Relaxed structures: I41/amd YSi2(001) on Fddd Sc2Se3(001)

8 cells of YSi2(001) on 3 of Sc2Se3(001), with [110] along [010]; the film is strained by +3.2% and −3.0% in the plane and +0.2% along its normal. The learned potential PET-MAD placed the film on the substrate, for up to three pairs of terminations. DFT then relaxed up to 6 Å on each side of the interface, with the rest of the substrate held and the rest of the film rigid, and the same atoms of each slab alone.

The interface (48 Sc, 72 Se, 64 Si and 32 Y atoms), relaxed in r2SCAN+rVV10:
216
Lattice="8.8421 6.2713 0 -11.0931 6.2713 0 0 0 50.4" pbc="T T F"
Se -6.796 4.615 7.032
Se -0.151 4.615 7.032
Se 6.494 4.615 7.032
Se -8.749 7.925 7.034
Se -2.104 7.925 7.034
Se 4.541 7.925 7.034
Sc -2.227 3.141 7.406
Sc 4.418 3.141 7.406
Sc -0.03 9.412 7.406
Sc -5.549 3.138 8.891
Sc 1.096 3.138 8.891
Sc -7.771 6.277 8.9
Sc -1.126 6.277 8.9
Sc 5.519 6.277 8.9
Sc -3.352 9.409 8.891
Se -1.093 1.521 9.04
Se -3.359 4.755 9.043
Se 3.286 4.755 9.043
Se -5.541 7.792 9.04
Se 1.104 7.792 9.04
Se -1.162 11.027 9.043
Se -6.671 4.666 10.85
Se -0.026 4.666 10.85
Se -4.474 10.938 10.85
Se 2.226 1.606 10.85
Sc -2.225 3.136 10.943
Sc 4.42 3.136 10.943
Se -2.222 7.877 10.85
Se 4.423 7.877 10.85
Sc -0.028 9.408 10.943
Se -1.115 1.603 12.822
Sc -5.547 3.136 12.799
Sc 1.099 3.136 12.799
Se -3.333 4.668 12.822
Se 3.312 4.668 12.822
Se -5.563 7.875 12.822
Se 1.082 7.875 12.822
Sc -3.349 9.407 12.799
Se -1.136 10.939 12.822
Sc 0 0 14.682
Se 2.2 1.583 14.709
Sc -2.224 3.136 14.736
Sc 4.421 3.136 14.736
Se -6.647 4.688 14.709
Se -0.002 4.688 14.709
Sc -4.448 6.271 14.682
Sc 2.197 6.271 14.682
Se -2.248 7.855 14.709
Se 4.396 7.855 14.709
Sc -0.027 9.407 14.736
Se -4.45 10.959 14.709
Se -1.079 1.554 16.595
Sc -5.547 3.136 16.619
Sc 1.099 3.136 16.619
Se -3.369 4.718 16.595
Se 3.276 4.718 16.595
Se -5.527 7.825 16.595
Se 1.118 7.825 16.595
Sc -3.349 9.407 16.619
Se -1.172 10.989 16.595
Sc 0 0 18.549
Sc -4.448 6.271 18.549
Sc 2.197 6.271 18.549
Se 2.178 1.582 18.573
Se -6.626 4.689 18.573
Se 0.019 4.689 18.573
Se -2.27 7.853 18.573
Se 4.375 7.853 18.573
Se -4.429 10.961 18.573
Sc -7.771 6.271 20.433
Sc -1.125 6.271 20.433
Sc 5.52 6.271 20.433
Se -1.101 1.552 20.46
Sc -5.547 3.136 20.487
Sc 1.099 3.136 20.487
Se -3.347 4.719 20.46
Se 3.298 4.719 20.46
Se -5.549 7.824 20.46
Se 1.096 7.824 20.46
Sc -3.349 9.407 20.487
Se -1.15 10.99 20.46
Se -6.661 4.739 22.346
Se -0.016 4.739 22.346
Se 6.629 4.739 22.346
Se -8.88 7.804 22.346
Se -2.235 7.804 22.346
Se 4.41 7.804 22.346
Sc 0 0 22.37
Sc -4.448 6.271 22.37
Sc 2.197 6.271 22.37
Se -1.128 1.533 24.283
Se 3.339 4.723 24.285
Se -3.326 4.752 24.293
Sc -7.768 6.273 24.25
Sc -1.123 6.277 24.293
Sc 5.525 6.266 24.289
Se -5.564 7.815 24.298
Se 1.075 7.805 24.293
Se -1.126 10.993 24.27
Sc -2.234 3.149 26.135
Se 2.198 1.578 26.167
Se -6.669 4.677 26.169
Se 0 4.7 26.225
Sc 2.212 6.247 26.171
Sc -4.45 6.295 26.217
Se 4.427 7.862 26.222
Sc -6.652 9.392 26.193
Sc -0.063 9.404 26.158
Sc -2.265 12.502 26.177
Se 6.598 4.736 26.282
Se -2.2 7.799 26.289
Sc -7.822 6.235 27.9
Se -1.069 1.618 27.98
Se 3.419 4.738 28.002
Se -3.261 4.758 28.001
Se 1.129 7.873 27.997
Se -1.174 10.934 28.036
Sc -1.006 6.237 28.124
Sc 5.542 6.399 28.11
Se -5.687 7.758 28.113
Si 7.729 6.723 30.272
Si 0.01 8.195 30.278
Si 3.368 3.639 30.375
Si -0.511 4.366 30.412
Si -4.317 5.104 30.353
Si 3.933 7.47 30.411
Si -3.806 9.066 30.369
Si -8.209 5.945 30.53
Y -1.601 10.655 31.059
Y -5.987 7.523 31.201
Y 1.148 2.017 31.494
Y 2.267 9.819 31.489
Y -2.704 2.791 31.613
Y 5.602 5.114 31.643
Y 1.726 5.915 31.613
Y -2.176 6.724 31.653
Si 7.813 6.693 32.635
Si 0.038 8.316 32.642
Si 3.4 3.512 32.707
Si -0.501 4.383 32.706
Si -4.398 5.137 32.689
Si 3.947 7.462 32.706
Si -3.794 9.09 32.667
Si -8.238 5.955 32.758
Si 1.458 3.941 33.936
Si -2.455 4.74 33.941
Si -10.226 6.266 33.904
Si 5.899 7.073 33.939
Si 1.97 7.903 33.905
Si -1.873 8.696 33.943
Si -5.751 9.373 33.929
Si -6.299 5.533 33.952
Y -0.758 2.379 35.113
Y -4.646 3.155 35.137
Y 3.662 5.521 35.134
Y -0.22 6.316 35.138
Y -4.091 7.085 35.15
Y 0.322 10.229 35.137
Y -7.99 7.865 35.174
Y -3.565 11.01 35.168
Si 1.449 3.951 36.252
Si -2.429 4.735 36.252
Si -6.308 5.519 36.252
Si -10.187 6.303 36.252
Si 5.87 7.087 36.252
Si 1.992 7.871 36.252
Si -1.887 8.655 36.252
Si -5.766 9.439 36.252
Si 1.178 1.991 37.506
Si -2.701 2.775 37.506
Si 5.599 5.127 37.506
Si 1.72 5.911 37.506
Si -2.158 6.695 37.506
Si -6.037 7.479 37.506
Si 2.263 9.831 37.506
Si -1.616 10.614 37.506
Y 3.388 3.56 38.623
Y -0.491 4.344 38.623
Y -4.37 5.128 38.623
Y -8.248 5.911 38.623
Y 7.809 6.695 38.623
Y 3.93 7.479 38.623
Y 0.052 8.263 38.623
Y -3.827 9.047 38.623
Si 1.172 1.999 39.818
Si -2.707 2.783 39.818
Si 5.593 5.135 39.818
Si 1.714 5.919 39.818
Si -2.164 6.703 39.818
Si -6.043 7.487 39.818
Si 2.257 9.838 39.818
Si -1.621 10.622 39.818
Si -0.769 2.387 41.065
Si -4.647 3.171 41.065
Si 3.652 5.523 41.065
Si -0.226 6.306 41.065
Si -4.105 7.09 41.065
Si -7.983 7.874 41.065
Si 0.316 10.226 41.065
Si -3.562 11.01 41.065
Y 1.442 3.957 42.256
Y -2.437 4.741 42.256
Y -6.315 5.525 42.256
Y -10.194 6.309 42.256
Y 5.863 7.093 42.256
Y 1.984 7.877 42.256
Y -1.894 8.661 42.256
Y -5.773 9.444 42.256
Si -0.772 2.39 43.356
Si -4.65 3.174 43.356
Si 3.649 5.526 43.356
Si -0.229 6.31 43.356
Si -4.108 7.093 43.356
Si -7.986 7.877 43.356
Si 0.313 10.229 43.356
Si -3.565 11.013 43.356

The strained slab of I41/amd YSi2(001) alone (64 Si and 32 Y atoms), relaxed in r2SCAN+rVV10:
96
Lattice="8.8421 6.2713 0 -11.0931 6.2713 0 0 0 26.88" pbc="T T F"
Si 3.386 3.562 6.987
Si -0.493 4.346 6.987
Si -4.372 5.13 6.987
Si -8.249 5.915 6.987
Si 7.807 6.699 6.987
Si 3.929 7.483 6.987
Si 0.05 8.266 6.987
Si -3.829 9.05 6.987
Y 1.176 1.995 8.12
Y -2.703 2.779 8.121
Y 5.597 5.131 8.119
Y 1.718 5.914 8.118
Y -2.16 6.698 8.119
Y -6.039 7.482 8.12
Y 2.261 9.834 8.12
Y -1.617 10.618 8.119
Si 3.387 3.562 9.265
Si -0.491 4.346 9.265
Si -4.37 5.13 9.265
Si -8.249 5.914 9.265
Si 7.808 6.698 9.265
Si 3.929 7.481 9.265
Si 0.051 8.266 9.265
Si -3.827 9.05 9.265
Si 1.448 3.955 10.504
Si -2.43 4.739 10.505
Si -6.309 5.523 10.505
Si -10.187 6.307 10.504
Si 5.869 7.091 10.504
Si 1.991 7.874 10.504
Si -1.888 8.659 10.504
Si -5.766 9.443 10.504
Y -0.761 2.387 11.706
Y -4.639 3.171 11.706
Y 3.66 5.522 11.706
Y -0.218 6.306 11.706
Y -4.097 7.09 11.706
Y -7.976 7.874 11.706
Y 0.324 10.226 11.706
Y -3.554 11.01 11.706
Si 1.451 3.955 12.809
Si -2.428 4.739 12.809
Si -6.306 5.523 12.809
Si -10.185 6.307 12.809
Si 5.872 7.091 12.809
Si 1.993 7.875 12.809
Si -1.885 8.659 12.809
Si -5.764 9.442 12.809
Si 1.179 1.995 14.063
Si -2.699 2.779 14.063
Si 5.6 5.131 14.063
Si 1.722 5.915 14.063
Si -2.157 6.699 14.063
Si -6.035 7.483 14.063
Si 2.264 9.834 14.063
Si -1.614 10.618 14.063
Y 3.389 3.563 15.18
Y -0.489 4.347 15.18
Y -4.368 5.131 15.18
Y -8.246 5.915 15.18
Y 7.81 6.699 15.18
Y 3.932 7.483 15.18
Y 0.053 8.267 15.18
Y -3.825 9.051 15.18
Si 1.174 2.003 16.375
Si -2.705 2.787 16.375
Si 5.595 5.139 16.375
Si 1.716 5.923 16.375
Si -2.162 6.706 16.375
Si -6.041 7.49 16.375
Si 2.259 9.842 16.375
Si -1.62 10.626 16.375
Si -0.767 2.391 17.622
Si -4.646 3.175 17.622
Si 3.654 5.526 17.622
Si -0.225 6.31 17.622
Si -4.103 7.094 17.622
Si -7.982 7.878 17.622
Si 0.318 10.23 17.622
Si -3.561 11.014 17.622
Y 1.443 3.961 18.813
Y -2.435 4.745 18.813
Y -6.314 5.529 18.813
Y -10.192 6.313 18.813
Y 5.864 7.097 18.813
Y 1.986 7.88 18.813
Y -1.893 8.664 18.813
Y -5.771 9.448 18.813
Si -0.77 2.394 19.913
Si -4.649 3.178 19.913
Si 3.651 5.529 19.913
Si -0.228 6.313 19.913
Si -4.106 7.097 19.913
Si -7.985 7.881 19.913
Si 0.315 10.233 19.913
Si -3.564 11.017 19.913
